Relaxed structures from a DFT study of PH3 adsorbed on amorphous Si2N2O with 1.7 NH2, 3.4 OH and 3.4 NH per nm²

They can include metastable forms and reference structures, such as a clean host or a free molecule. Learned potentials proposed many of the starting structures, and made any amorphous part.

A slab (H27N38O18PSi35), relaxed in r2SCAN+rVV10 with the first 43 atoms held:
119
Lattice="10.922 0 0 0.0679 10.7905 0 0 0 29" pbc="T T F"
H 0.708 9.594 5
H 10.115 7.177 5.79
N 0.896 10.101 5.853
H 7.609 5.787 5.981
H 4.85 7.588 6.139
H 3.106 3.447 6.18
H 0.412 4.178 6.151
H 6.426 8.573 6.28
H 3.903 5.499 6.486
H 7.761 3.693 6.649
O 9.733 1.228 6.785
H 4.053 0.94 6.923
N 7.094 8.241 6.956
Si 10.594 10.637 6.956
N 2.712 3.195 7.079
Si 4.576 6.609 7.206
Si 7.427 6.565 7.23
Si 10.137 7.73 7.165
N 9.49 9.339 7.226
N 7.232 0.273 7.261
Si 1.631 9.395 7.302
H 3.095 9.39 7.338
N 7.762 3.068 7.436
Si 1.142 3.917 7.402
H 6.286 0.528 7.525
Si 8.35 1.5 7.583
N 0.922 7.84 7.628
Si 3.59 1.934 7.909
Si 7.85 9.495 7.861
N 6.018 6.035 8.082
N 8.939 6.819 8.06
N 0.775 10.541 8.269
N 3.588 7.161 8.469
O 0.424 2.97 8.571
N 1.164 5.246 8.554
Si 1.85 6.815 8.665
O 4.874 2.335 8.835
O 2.588 1.441 9.069
Si 8.107 3.356 9.133
N 8.503 1.684 9.304
N 9.365 4.446 9.44
Si 9.002 6.091 9.548
Si 0.161 4.258 9.594
Si 1.458 0.44 9.608
N 7.652 9.656 9.613
Si 6.162 5.466 9.729
N 6.686 3.828 9.954
Si 3.834 7.177 10.188
Si 7.765 0.535 10.253
Si 5.568 2.564 10.29
O 10.337 6.607 10.29
N 2.103 7.256 10.347
O 2.45 10.035 10.269
N 7.522 6.31 10.388
O 4.795 5.891 10.498
N 0.434 1.041 10.886
N 6.264 1.104 10.961
O 4.39 8.376 11.139
Si 1.805 8.781 11.066
N 0.134 9.108 11.07
O 4.603 3.358 11.307
N 0.422 4.018 11.322
Si 7.957 9.213 11.328
Si 10.422 7.641 11.549
N 8.798 10.73 11.534
Si 10.465 10.614 11.678
Si 0.835 2.416 11.869
Si 7.997 6.416 12.03
N 8.824 7.915 11.974
N 2.453 2.232 12.334
N 6.635 9.341 12.432
Si 5.925 0.189 12.454
Si 3.685 3.373 12.61
Si 10.745 5.073 12.703
N 8.981 5.153 12.748
N 0.363 6.741 12.7
N 2.308 8.681 12.717
Si 3.985 8.984 12.656
N 4.311 10.692 12.756
O 3.179 4.821 13.109
O 10.904 2.147 13.264
N 6.873 6.455 13.295
O 10.726 10.468 13.305
Si 3.245 1.132 13.425
O 6.61 1.037 13.679
Si 6.444 8.103 13.72
Si 1.372 7.674 13.773
N 4.364 2.427 13.899
O 6.735 3.764 13.935
N 4.771 8.217 13.948
Si 7.72 5.058 13.985
Si 0.329 0.875 14.231
N 0.6 4.575 14.153
Si 6.016 2.37 14.404
H 4.232 7.486 14.406
N 2.013 0.676 14.524
H 0.326 3.684 14.538
Si 2.24 5.012 14.462
H 10.784 9.097 14.514
N 2.346 6.679 14.782
O 0.493 8.472 14.897
O 7.328 8.518 15.033
H 2.281 10.75 15.213
H 3.338 3.376 15.444
H 7.784 7.783 15.457
N 8.327 5.275 15.559
H 9.298 5.546 15.644
H 9.54 0.893 15.653
O 10.499 0.965 15.659
O 2.806 4.144 15.715
H 5.144 6.029 15.839
H 2.197 6.92 15.756
N 6.329 2.175 16.064
H 8.084 4.6 16.27
H 6.236 1.252 16.462
H 6.039 2.887 16.721
P 5.338 5.573 17.165
H 4.093 6.059 17.63
H 6.069 6.723 17.558

A slab (H27N38O18PSi35), relaxed in r2SCAN+rVV10 with the first 43 atoms held:
119
Lattice="10.922 0 0 0.0679 10.7905 0 0 0 29" pbc="T T F"
H 0.708 9.594 5
H 10.115 7.177 5.79
N 0.896 10.101 5.853
H 7.609 5.787 5.981
H 4.85 7.588 6.139
H 3.106 3.447 6.18
H 0.412 4.178 6.151
H 6.426 8.573 6.28
H 3.903 5.499 6.486
H 7.761 3.693 6.649
O 9.733 1.228 6.785
H 4.053 0.94 6.923
N 7.094 8.241 6.956
Si 10.594 10.637 6.956
N 2.712 3.195 7.079
Si 4.576 6.609 7.206
Si 7.427 6.565 7.23
Si 10.137 7.73 7.165
N 9.49 9.339 7.226
N 7.232 0.273 7.261
Si 1.631 9.395 7.302
H 3.095 9.39 7.338
N 7.762 3.068 7.436
Si 1.142 3.917 7.402
H 6.286 0.528 7.525
Si 8.35 1.5 7.583
N 0.922 7.84 7.628
Si 3.59 1.934 7.909
Si 7.85 9.495 7.861
N 6.018 6.035 8.082
N 8.939 6.819 8.06
N 0.775 10.541 8.269
N 3.588 7.161 8.469
O 0.424 2.97 8.571
N 1.164 5.246 8.554
Si 1.85 6.815 8.665
O 4.874 2.335 8.835
O 2.588 1.441 9.069
Si 8.107 3.356 9.133
N 8.503 1.684 9.304
N 9.365 4.446 9.44
Si 9.002 6.091 9.548
Si 0.161 4.258 9.594
Si 1.458 0.44 9.608
N 7.652 9.656 9.614
Si 6.161 5.466 9.728
N 6.686 3.828 9.954
Si 3.834 7.177 10.188
Si 7.765 0.536 10.253
Si 5.567 2.564 10.29
O 10.337 6.607 10.29
N 2.103 7.256 10.347
O 2.45 10.034 10.269
N 7.521 6.31 10.387
O 4.795 5.89 10.498
N 0.434 1.041 10.886
N 6.265 1.105 10.962
O 4.39 8.376 11.14
Si 1.805 8.781 11.066
N 0.134 9.108 11.07
O 4.603 3.359 11.307
N 0.422 4.018 11.322
Si 7.956 9.213 11.329
Si 10.422 7.641 11.549
N 8.798 10.731 11.535
Si 10.465 10.614 11.678
Si 0.835 2.416 11.869
Si 7.996 6.416 12.03
N 8.823 7.915 11.973
N 2.453 2.233 12.334
N 6.635 9.341 12.433
Si 5.925 0.189 12.455
Si 3.684 3.373 12.61
Si 10.744 5.073 12.702
N 8.981 5.154 12.747
N 0.362 6.741 12.699
N 2.308 8.681 12.718
Si 3.985 8.984 12.657
N 4.31 10.693 12.756
O 3.178 4.822 13.109
O 10.904 2.146 13.264
N 6.872 6.454 13.294
O 10.725 10.467 13.305
Si 3.245 1.132 13.424
O 6.609 1.037 13.681
Si 6.444 8.102 13.721
Si 1.372 7.674 13.772
N 4.364 2.428 13.898
O 6.735 3.765 13.936
N 4.771 8.22 13.95
Si 7.722 5.058 13.984
Si 0.329 0.874 14.231
N 0.598 4.575 14.152
Si 6.015 2.371 14.405
H 4.232 7.492 14.414
N 2.013 0.676 14.523
H 0.326 3.682 14.533
Si 2.238 5.011 14.462
H 10.783 9.097 14.512
N 2.344 6.679 14.781
O 0.491 8.471 14.895
O 7.33 8.514 15.034
H 2.282 10.75 15.212
H 3.338 3.376 15.443
H 7.795 7.779 15.449
N 8.337 5.28 15.554
H 9.313 5.537 15.631
H 9.54 0.891 15.654
O 10.5 0.963 15.66
O 2.801 4.14 15.713
H 5.148 5.953 15.757
H 2.194 6.919 15.755
N 6.323 2.18 16.066
H 8.085 4.624 16.279
H 6.226 1.259 16.467
H 6.035 2.894 16.721
P 5.339 5.619 17.12
H 6.057 6.807 17.409
H 4.087 6.136 17.532

A slab (H27N38O18PSi35), relaxed in r2SCAN+rVV10 with the first 43 atoms held:
119
Lattice="10.922 0 0 0.0679 10.7905 0 0 0 29" pbc="T T F"
H 0.708 9.594 5
H 10.115 7.177 5.79
N 0.896 10.101 5.853
H 7.609 5.787 5.981
H 4.85 7.588 6.139
H 3.106 3.447 6.18
H 0.412 4.178 6.151
H 6.426 8.573 6.28
H 3.903 5.499 6.486
H 7.761 3.693 6.649
O 9.733 1.228 6.785
H 4.053 0.94 6.923
N 7.094 8.241 6.956
Si 10.594 10.637 6.956
N 2.712 3.195 7.079
Si 4.576 6.609 7.206
Si 7.427 6.565 7.23
Si 10.137 7.73 7.165
N 9.49 9.339 7.226
N 7.232 0.273 7.261
Si 1.631 9.395 7.302
H 3.095 9.39 7.338
N 7.762 3.068 7.436
Si 1.142 3.917 7.402
H 6.286 0.528 7.525
Si 8.35 1.5 7.583
N 0.922 7.84 7.628
Si 3.59 1.934 7.909
Si 7.85 9.495 7.861
N 6.018 6.035 8.082
N 8.939 6.819 8.06
N 0.775 10.541 8.269
N 3.588 7.161 8.469
O 0.424 2.97 8.571
N 1.164 5.246 8.554
Si 1.85 6.815 8.665
O 4.874 2.335 8.835
O 2.588 1.441 9.069
Si 8.107 3.356 9.133
N 8.503 1.684 9.304
N 9.365 4.446 9.44
Si 9.002 6.091 9.548
Si 0.161 4.258 9.594
Si 1.458 0.44 9.608
N 7.652 9.656 9.613
Si 6.162 5.466 9.729
N 6.686 3.828 9.954
Si 3.834 7.177 10.188
Si 7.765 0.535 10.253
Si 5.568 2.564 10.29
O 10.337 6.606 10.29
N 2.103 7.256 10.347
O 2.451 10.034 10.269
N 7.522 6.31 10.388
O 4.795 5.89 10.498
N 0.434 1.041 10.886
N 6.265 1.104 10.961
O 4.39 8.376 11.139
Si 1.806 8.781 11.066
N 0.134 9.108 11.07
O 4.604 3.358 11.307
N 0.422 4.018 11.322
Si 7.957 9.213 11.328
Si 10.422 7.641 11.549
N 8.799 10.73 11.534
Si 10.466 10.614 11.678
Si 0.836 2.416 11.869
Si 7.998 6.416 12.031
N 8.824 7.915 11.974
N 2.453 2.232 12.334
N 6.635 9.341 12.433
Si 5.925 0.189 12.454
Si 3.685 3.373 12.61
Si 10.745 5.072 12.703
N 8.982 5.153 12.748
N 0.363 6.741 12.7
N 2.309 8.681 12.717
Si 3.986 8.984 12.656
N 4.311 10.692 12.756
O 3.179 4.822 13.108
O 10.904 2.147 13.264
N 6.875 6.455 13.297
O 10.726 10.468 13.305
Si 3.246 1.132 13.424
O 6.611 1.038 13.678
Si 6.445 8.103 13.72
Si 1.373 7.674 13.772
N 4.364 2.427 13.899
O 6.735 3.765 13.939
N 4.771 8.217 13.948
Si 7.722 5.057 13.986
Si 0.33 0.875 14.231
N 0.601 4.574 14.153
Si 6.016 2.37 14.405
H 4.233 7.485 14.406
N 2.014 0.676 14.524
H 0.328 3.683 14.537
Si 2.24 5.012 14.462
H 10.785 9.097 14.512
N 2.347 6.679 14.782
O 0.492 8.471 14.896
O 7.329 8.519 15.033
H 2.282 10.751 15.213
H 3.336 3.374 15.444
H 7.789 7.785 15.455
N 8.335 5.272 15.558
H 9.308 5.537 15.64
H 9.54 0.893 15.653
O 10.5 0.964 15.659
O 2.808 4.144 15.714
H 5.137 6.016 15.835
H 2.196 6.919 15.756
N 6.328 2.173 16.064
H 8.089 4.601 16.272
H 6.231 1.251 16.463
H 6.04 2.886 16.721
P 5.344 5.572 17.163
H 6.057 6.736 17.546
H 4.093 6.042 17.629

A slab (H27N38O18PSi35), relaxed in r2SCAN+rVV10 with the first 43 atoms held:
119
Lattice="10.922 0 0 0.0679 10.7905 0 0 0 29" pbc="T T F"
H 0.708 9.594 5
H 10.115 7.177 5.79
N 0.896 10.101 5.853
H 7.609 5.787 5.981
H 4.85 7.588 6.139
H 3.106 3.447 6.18
H 0.412 4.178 6.151
H 6.426 8.573 6.28
H 3.903 5.499 6.486
H 7.761 3.693 6.649
O 9.733 1.228 6.785
H 4.053 0.94 6.923
N 7.094 8.241 6.956
Si 10.594 10.637 6.956
N 2.712 3.195 7.079
Si 4.576 6.609 7.206
Si 7.427 6.565 7.23
Si 10.137 7.73 7.165
N 9.49 9.339 7.226
N 7.232 0.273 7.261
Si 1.631 9.395 7.302
H 3.095 9.39 7.338
N 7.762 3.068 7.436
Si 1.142 3.917 7.402
H 6.286 0.528 7.525
Si 8.35 1.5 7.583
N 0.922 7.84 7.628
Si 3.59 1.934 7.909
Si 7.85 9.495 7.861
N 6.018 6.035 8.082
N 8.939 6.819 8.06
N 0.775 10.541 8.269
N 3.588 7.161 8.469
O 0.424 2.97 8.571
N 1.164 5.246 8.554
Si 1.85 6.815 8.665
O 4.874 2.335 8.835
O 2.588 1.441 9.069
Si 8.107 3.356 9.133
N 8.503 1.684 9.304
N 9.365 4.446 9.44
Si 9.002 6.091 9.548
Si 0.161 4.258 9.594
Si 1.458 0.441 9.608
N 7.651 9.659 9.614
Si 6.161 5.466 9.728
N 6.686 3.828 9.954
Si 3.833 7.18 10.189
Si 7.764 0.538 10.256
Si 5.566 2.566 10.291
O 10.336 6.607 10.29
N 2.103 7.258 10.347
O 2.449 10.036 10.272
N 7.522 6.31 10.386
O 4.797 5.894 10.499
N 0.429 1.041 10.882
N 6.265 1.109 10.972
O 4.387 8.377 11.144
Si 1.804 8.782 11.068
N 0.133 9.108 11.071
O 4.597 3.363 11.3
N 0.422 4.019 11.32
Si 7.957 9.214 11.328
N 8.797 10.731 11.537
Si 10.423 7.641 11.551
Si 10.465 10.614 11.679
Si 0.83 2.416 11.865
Si 8.001 6.414 12.027
N 8.824 7.915 11.973
N 2.449 2.228 12.323
N 6.636 9.342 12.434
Si 5.923 0.188 12.463
Si 3.674 3.374 12.6
Si 10.748 5.072 12.705
N 8.983 5.154 12.749
N 0.364 6.74 12.7
N 2.305 8.682 12.72
Si 3.98 8.983 12.662
N 4.309 10.689 12.769
O 3.172 4.822 13.102
O 10.892 2.149 13.256
N 6.871 6.45 13.286
O 10.727 10.47 13.305
Si 3.236 1.133 13.426
O 6.604 1.03 13.701
Si 6.446 8.095 13.707
Si 1.368 7.676 13.777
N 4.356 2.431 13.888
O 6.73 3.758 13.903
N 4.772 8.2 13.945
Si 7.714 5.053 13.975
Si 0.325 0.881 14.23
N 0.604 4.572 14.154
Si 6.002 2.378 14.391
H 4.243 7.443 14.374
N 2.002 0.703 14.528
H 0.33 3.682 14.539
Si 2.244 5.014 14.464
H 10.78 9.099 14.511
N 2.347 6.681 14.783
O 0.477 8.464 14.897
O 7.334 8.513 15.019
H 2.245 0.055 15.274
H 3.322 3.368 15.439
H 7.75 7.771 15.473
H 9.524 0.877 15.634
N 8.29 5.257 15.562
O 10.482 0.971 15.653
O 2.822 4.154 15.715
H 9.255 5.54 15.668
H 2.201 6.922 15.757
N 6.299 2.227 16.066
H 8.055 4.554 16.249
H 5.631 9.788 16.433
H 6.26 1.302 16.468
H 5.903 2.898 16.708
P 4.255 9.739 16.763
H 4.281 8.348 17.031
H 4.452 10.103 18.124
